Relaxed crystal structures

SrSn3S4 (Pm), relaxed in r2SCAN:
{"group": "Pm", "cell": {"a": 4.39, "b": 4.055, "c": 11.479, "beta": 92.43}, "sites": [["Sr", "1a", 0, 0, 0], ["Sn", "1a", 0.1825, 0, 0.5122], ["Sn", "1b", 0.5174, 0.5, 0.7327], ["Sn", "1b", 0.6957, 0.5, 0.2441], ["S", "1a", 0.3129, 0, 0.2537], ["S", "1a", 0.9062, 0, 0.7388], ["S", "1b", 0.4899, 0.5, 0.9573], ["S", "1b", 0.8056, 0.5, 0.4645]]}

SrSn3S4 (R-3m), relaxed in r2SCAN:
{"group": "R-3m", "cell": {"a": 4.169, "c": 40.786}, "sites": [["Sr", "3a", 0, 0, 0], ["Sn", "3b", 0, 0, 0.5], ["Sn", "6c", 0, 0, 0.2481], ["S", "6c", 0, 0, 0.1259], ["S", "6c", 0, 0, 0.3765]]}

SnS (Fm-3m), relaxed in r2SCAN:
{"group": "Fm-3m", "cell": {"a": 5.811}, "sites": [["Sn", "4a", 0, 0, 0], ["S", "4b", 0.5, 0.5, 0.5]]}

SrSn3S4 (Pm), relaxed in HSEsol:
{"group": "Pm", "cell": {"a": 4.285, "b": 4.017, "c": 11.3, "beta": 92.29}, "sites": [["Sr", "1a", 0, 0, 0], ["Sn", "1a", 0.204, 0, 0.5106], ["Sn", "1b", 0.5182, 0.5, 0.7305], ["Sn", "1b", 0.7115, 0.5, 0.2435], ["S", "1a", 0.3214, 0, 0.2529], ["S", "1a", 0.9141, 0, 0.7376], ["S", "1b", 0.4904, 0.5, 0.9563], ["S", "1b", 0.8156, 0.5, 0.4649]]}

SrSn3S4 (R-3m), relaxed in HSEsol:
{"group": "R-3m", "cell": {"a": 4.12, "c": 40.379}, "sites": [["Sr", "3a", 0, 0, 0], ["Sn", "3b", 0, 0, 0.5], ["Sn", "6c", 0, 0, 0.2481], ["S", "6c", 0, 0, 0.126], ["S", "6c", 0, 0, 0.3767]]}
